Relaxed crystal structures

Zr10Al6N2Cl (C2/m), no spin, relaxed in r2SCAN:
{"group": "C2/m", "cell": {"a": 8.274, "b": 14.226, "c": 5.882, "beta": 91.13}, "sites": [["Zr", "4g", 0, 0.1517, 0], ["Zr", "4h", 0, 0.1788, 0.5], ["Zr", "4i", 0.2465, 0, 0.2547], ["Zr", "8j", 0.116, 0.3809, 0.29], ["Al", "4i", 0.1005, 0, 0.7022], ["Al", "8j", 0.2038, 0.2972, 0.776], ["N", "2a", 0, 0, 0], ["N", "2d", 0, 0.5, 0.5], ["Cl", "2b", 0, 0.5, 0]]}

Zr10Al6N (P-31m), no spin, relaxed in r2SCAN:
{"group": "P-31m", "cell": {"a": 8.628, "c": 5.361}, "sites": [["Zr", "4h", "1/3", "2/3", 0.2516], ["Zr", "6k", 0.223, 0, 0.2414], ["Al", "6k", 0.608, 0, 0.2886], ["N", "1a", 0, 0, 0]]}

Zr10Al6N (P-31m), no spin, relaxed in r2SCAN:
{"group": "P-31m", "cell": {"a": 8.26, "c": 5.601}, "sites": [["Zr", "2c", "1/3", "2/3", 0], ["Zr", "2d", "1/3", "2/3", 0.5], ["Zr", "6k", 0.2299, 0, 0.2401], ["Al", "6k", 0.6007, 0, 0.2556], ["N", "1a", 0, 0, 0]]}
